Relaxed structures from a DFT study of perovskite SrHfO3 with 1 Sc for Hf and 1 F for O in 8 formula units; lowest arrangement found, stress-free

They can include metastable forms, forms that only their symmetry keeps from distorting, and reference structures, such as a clean host or a free molecule. Many lattices were held, and may come from another functional. Learned potentials proposed many of the starting structures, and made any amorphous part.

A crystal, started in the perovskite structure (1 F, 7 Hf, 23 O, 1 Sc and 8 Sr atoms), loosely relaxed in PBEsol with the lattice free:
40
Lattice="8.1243 0.0058 -0.0015 0.0058 8.1576 0.0331 -0.0015 0.0331 8.1406" pbc="T T T"
Sr 4.047 0.07 0.116
Sr 4.083 4.272 0.113
O 4.061 2.27 1.645
O 1.725 4.076 1.729
O 6.399 4.089 1.731
O 8.116 6.487 1.82
Hf 2.03 2.039 2.011
Hf 6.092 2.052 2.013
Hf 2.03 6.127 2.035
Hf 6.092 6.126 2.033
O 4.066 5.767 2.244
O 2.338 8.167 2.348
O 5.808 8.166 2.341
O 0.001 1.818 2.381
Sr 0.006 4.018 3.916
Sr 8.103 7.988 3.941
Sr 4.083 0.139 4.129
O 2.337 2.321 4.067
O 5.781 2.355 4.051
O 6.385 5.839 4.062
O 1.731 5.863 4.066
Sr 4.064 4.238 4.209
F 1.679 0.038 5.754
O 6.421 0.03 5.773
O 4.065 6.398 5.76
O 0.02 2.41 5.874
Hf 6.094 2.058 6.083
Hf 2.063 2.176 6.111
Sc 2.043 6.057 6.122
Hf 6.089 6.15 6.1
O 4.048 1.626 6.282
O 2.388 4.09 6.42
O 5.781 4.096 6.383
O 8.121 5.945 6.45
Sr 8.101 4.018 8.031
Sr 8.122 8.051 8.009
O 1.742 1.716 8.103
O 6.397 1.78 8.117
O 5.798 6.438 8.144
O 2.302 6.479 8.144

A crystal, started in the perovskite structure (1 F, 7 Hf, 23 O, 1 Sc and 8 Sr atoms), relaxed in PBEsol with the lattice free:
40
Lattice="8.141 -0.0017 -0.0279 -0.0017 8.1414 0.0008 -0.0279 0.0008 8.1433" pbc="T T T"
O 6.345 5.784 -0.015
O 1.791 6.457 0.001
Sr 3.911 8.096 0.074
Sr 8.05 8.111 0.138
O 5.866 -0.001 1.653
O 4.062 2.37 1.768
O 1.658 4.06 1.799
O 4.067 5.782 1.779
Hf 2.029 2.026 2.027
Hf 6.096 2.036 2.015
Hf 2.027 6.109 2.032
Hf 6.095 6.106 2.02
O 2.401 0.002 2.286
O -0.007 1.699 2.285
O 8.126 6.424 2.259
O 6.331 4.071 2.386
Sr 4.13 4.098 3.906
Sr 0.132 4.114 3.997
O 5.852 6.434 4.048
O 5.846 1.696 4.051
O 2.279 2.325 4.082
O 2.266 5.802 4.066
Sr 7.944 8.121 4.104
Sr 3.985 8.101 4.213
F 1.753 0.008 5.692
O 0.001 2.336 5.854
O 5.707 4.061 5.853
O -0.021 5.788 5.87
Hf 6.088 2.028 6.088
Hf 2.044 2.146 6.131
Sc 2.038 6.016 6.125
Hf 6.087 6.109 6.088
O 6.485 0.003 6.314
O 4.038 1.644 6.326
O 4.055 6.471 6.323
O 2.289 4.054 6.524
Sr 0.046 4.126 8.005
O 1.766 1.648 8.121
O 6.329 2.372 8.12
Sr 4.23 4.103 8.075

A crystal, started in the perovskite structure (1 F, 7 Hf, 23 O, 1 Sc and 8 Sr atoms), relaxed in r2SCAN+rVV10 with the lattice free:
40
Lattice="8.1493 -0.0013 -0.0169 -0.0013 8.15 0.001 -0.0169 0.001 8.1513" pbc="T T T"
O 6.341 5.807 -0.006
O 1.803 6.454 0.005
Sr 3.934 8.107 0.075
Sr 8.063 8.12 0.131
O 5.879 -0.001 1.686
O 4.069 2.354 1.781
O 1.686 4.064 1.805
O 4.074 5.805 1.796
Hf 2.034 2.028 2.032
Hf 6.105 2.038 2.026
Hf 2.032 6.116 2.037
Hf 6.105 6.113 2.03
O 2.381 0.002 2.29
O -0.004 1.719 2.281
O 8.137 6.414 2.262
O 6.337 4.075 2.373
Sr 4.133 4.103 3.933
Sr 0.12 4.117 4.009
O 5.862 1.718 4.063
O 2.28 2.309 4.09
O 2.263 5.825 4.072
O 5.872 6.422 4.06
Sr 7.984 8.128 4.114
Sr 4.001 8.111 4.205
F 1.77 0.009 5.726
O 0.01 2.318 5.866
O 5.743 4.066 5.872
O 8.135 5.813 5.866
Hf 6.102 2.03 6.102
Hf 2.054 2.146 6.138
Sc 2.047 6.026 6.133
Hf 6.101 6.117 6.102
O 6.478 0.004 6.324
O 4.051 1.661 6.331
O 4.069 6.466 6.327
O 2.295 4.056 6.51
Sr 0.05 4.128 8.03
O 1.785 1.663 8.131
O 6.34 2.357 8.136
Sr 4.226 4.108 8.096

A crystal, started in the perovskite structure (1 F, 7 Hf, 23 O, 1 Sc and 8 Sr atoms), relaxed in LDA with the lattice free:
40
Lattice="8.0709 -0.0021 -0.0305 -0.0021 8.0656 0.0008 -0.0305 0.0008 8.0734" pbc="T T T"
O 6.303 5.718 -0.017
O 1.762 6.404 -0.002
Sr 3.866 8.02 0.08
Sr 7.971 8.035 0.146
O 5.809 -0.001 1.619
O 4.025 2.361 1.735
O 4.03 5.715 1.75
O 1.625 4.023 1.783
Hf 2.01 2.006 2.008
Hf 6.042 2.017 1.997
Hf 6.041 6.049 2.002
Hf 2.008 6.052 2.014
O 2.396 0.001 2.266
O -0.008 1.67 2.28
O 8.055 6.377 2.25
O 6.28 4.033 2.384
Sr 4.098 4.058 3.861
O 5.777 1.666 4.014
O 2.274 2.305 4.046
Sr 0.142 4.075 3.958
O 2.257 5.745 4.033
O 5.786 6.389 4.012
Sr 7.87 8.045 4.081
Sr 3.935 8.025 4.189
F 1.741 0.005 5.632
O -0.001 2.316 5.785
O 5.645 4.024 5.794
O -0.021 5.732 5.805
Hf 6.033 2.009 6.033
Hf 6.032 6.053 6.033
Hf 2.025 2.122 6.077
Sc 2.018 5.965 6.071
O 6.439 0.003 6.265
O 4.002 1.619 6.285
O 4.015 6.418 6.281
O 2.265 4.019 6.476
Sr 0.054 4.089 7.923
O 1.733 1.621 8.049
O 6.287 2.365 8.048
Sr 4.2 4.065 7.992
